Relaxed surfaces of DyNiSb2 (P4/nmm)

Miller indices refer to the conventional cell with roughly a = 4.4 Å, c = 9.3 Å. A slab's termination, or an adsorbate's site, needn't be the most stable one. Unless it was free, the lattice is the bulk crystal's, which may come from another functional.

A (001) slab (2 Dy, 2 Ni and 4 Sb atoms), relaxed in RPBE with the first 4 atoms held:
8
Lattice="4.4038 0 0 0 4.4038 0 0 0 22.3329" pbc="T T F"
Sb 3.303 1.101 6.33
Sb 1.101 3.303 6.33
Dy 1.101 1.101 8.91
Sb 3.303 3.303 9.815
Ni 3.303 1.101 11.239
Ni 1.101 3.303 11.239
Sb 1.101 1.101 12.753
Dy 3.303 3.303 13.082

A (001) slab (2 Dy, 2 Ni and 4 Sb atoms), relaxed in RPBE with the first 4 atoms held:
8
Lattice="4.4038 0 0 0 4.4038 0 0 0 22.3329" pbc="T T F"
Dy 3.303 3.303 6.791
Sb 1.101 1.101 7.134
Ni 3.303 1.101 8.671
Ni 1.101 3.303 8.671
Sb 3.303 3.303 10.125
Dy 1.101 1.101 10.87
Sb 3.303 1.101 13.487
Sb 1.101 3.303 13.487

A (001) slab with C added as an adsorbate (1 C, 4 Dy, 4 Ni and 8 Sb atoms), relaxed in RPBE with the first 8 atoms held:
17
Lattice="4.4038 4.4038 0 -4.4038 4.4038 0 0 0 22.3329" pbc="T T F"
Sb -1.101 1.101 6.33
Sb -3.303 3.303 6.33
Sb 1.101 3.303 6.33
Sb -1.101 5.505 6.33
Dy 1.101 1.101 8.91
Dy 1.101 5.505 8.91
Sb -1.101 3.303 9.815
Sb 3.303 3.303 9.815
Ni -1.101 5.505 11.018
Ni -1.101 1.101 11.298
Ni -3.303 3.303 11.253
Ni 1.101 3.303 11.253
Sb 1.079 1.101 12.705
Sb 1.123 5.505 12.705
Dy -1.101 3.387 13.127
Dy -1.101 7.623 13.127
C -1.101 1.101 13.559

A (001) slab (4 Dy, 4 Ni and 8 Sb atoms), relaxed in RPBE with the first 8 atoms held:
16
Lattice="4.4038 4.4038 0 -4.4038 4.4038 0 0 0 22.3329" pbc="T T F"
Sb -1.101 1.101 6.33
Sb -3.303 3.303 6.33
Sb 1.101 3.303 6.33
Sb -1.101 5.505 6.33
Dy 1.101 1.101 8.91
Dy 1.101 5.505 8.91
Sb -1.101 3.303 9.815
Sb 3.303 3.303 9.815
Ni -1.101 1.101 11.243
Ni -3.303 3.303 11.243
Ni 1.101 3.303 11.243
Ni -1.101 5.505 11.243
Sb 1.101 1.101 12.756
Sb 1.101 5.505 12.756
Dy -1.101 3.303 13.083
Dy 3.303 3.303 13.083

A (001) slab with O added as an adsorbate (4 Dy, 4 Ni, 1 O and 8 Sb atoms), relaxed in RPBE with the first 8 atoms held:
17
Lattice="4.4038 4.4038 0 -4.4038 4.4038 0 0 0 22.3329" pbc="T T F"
Sb -1.101 1.101 6.33
Sb -3.303 3.303 6.33
Sb 1.101 3.303 6.33
Sb -1.101 5.505 6.33
Dy 1.101 1.101 8.91
Dy 1.101 5.505 8.91
Sb -1.101 3.303 9.815
Sb 3.303 3.303 9.815
Ni -1.28 5.505 11.016
Ni -0.904 1.101 11.195
Ni 1.082 3.078 11.256
Ni -3.322 3.528 11.256
Sb 0.925 5.505 12.258
Sb -2.946 5.505 12.855
Dy -1.117 2.836 13.423
Dy 3.287 3.769 13.423
O 3.193 5.505 14.589

A (001) slab with O added as an adsorbate (4 Dy, 4 Ni, 1 O and 8 Sb atoms), relaxed in RPBE with the first 8 atoms held:
17
Lattice="4.4038 4.4038 0 -4.4038 4.4038 0 0 0 22.3329" pbc="T T F"
Sb -1.101 1.101 6.33
Sb -3.303 3.303 6.33
Sb 1.101 3.303 6.33
Sb -1.101 5.505 6.33
Dy 1.101 1.101 8.91
Dy 1.101 5.505 8.91
Sb -1.101 3.303 9.815
Sb 3.303 3.303 9.815
Ni -1.101 1.101 10.988
Ni -3.303 3.303 11.24
Ni 1.101 3.303 11.24
Ni -1.101 5.505 11.22
Sb 0.837 1.101 12.563
Sb 1.365 5.505 12.563
Dy -1.101 3.761 13.46
Dy -1.101 7.249 13.46
O -1.101 5.505 14.62

A (001) slab (4 Dy, 4 Ni and 8 Sb atoms), relaxed in RPBE with the first 8 atoms held:
16
Lattice="4.4038 4.4038 0 -4.4038 4.4038 0 0 0 22.3329" pbc="T T F"
Sb -1.101 1.101 6.33
Sb -3.303 3.303 6.33
Sb 1.101 3.303 6.33
Sb -1.101 5.505 6.33
Dy 1.101 1.101 8.91
Dy 1.101 5.505 8.91
Sb -1.101 3.303 9.815
Sb 3.303 3.303 9.815
Ni -0.852 1.101 11.226
Ni 1.101 3.055 11.226
Ni -3.303 3.551 11.226
Ni -1.348 5.505 11.226
Sb 1.101 5.505 12.533
Dy -1.1 3.302 13.04
Dy 3.303 3.304 13.04
Sb -3.301 5.505 13.006

A (001) slab with C added as an adsorbate (1 C, 4 Dy, 4 Ni and 8 Sb atoms), relaxed in RPBE with the first 8 atoms held:
17
Lattice="4.4038 4.4038 0 -4.4038 4.4038 0 0 0 22.3329" pbc="T T F"
Sb -1.101 1.101 6.33
Sb -3.303 3.303 6.33
Sb 1.101 3.303 6.33
Sb -1.101 5.505 6.33
Dy 1.101 1.101 8.91
Dy 1.101 5.505 8.91
Sb -1.101 3.303 9.815
Sb 3.303 3.303 9.815
Ni 2.953 5.505 11.027
Ni 1.101 3.501 11.266
Ni -0.926 5.505 11.294
Ni 1.101 7.509 11.266
Sb -3.258 5.505 12.451
Sb 1.086 5.505 12.985
Dy -1.09 3.22 13.109
Dy 3.314 3.386 13.109
C -1.159 5.505 13.534
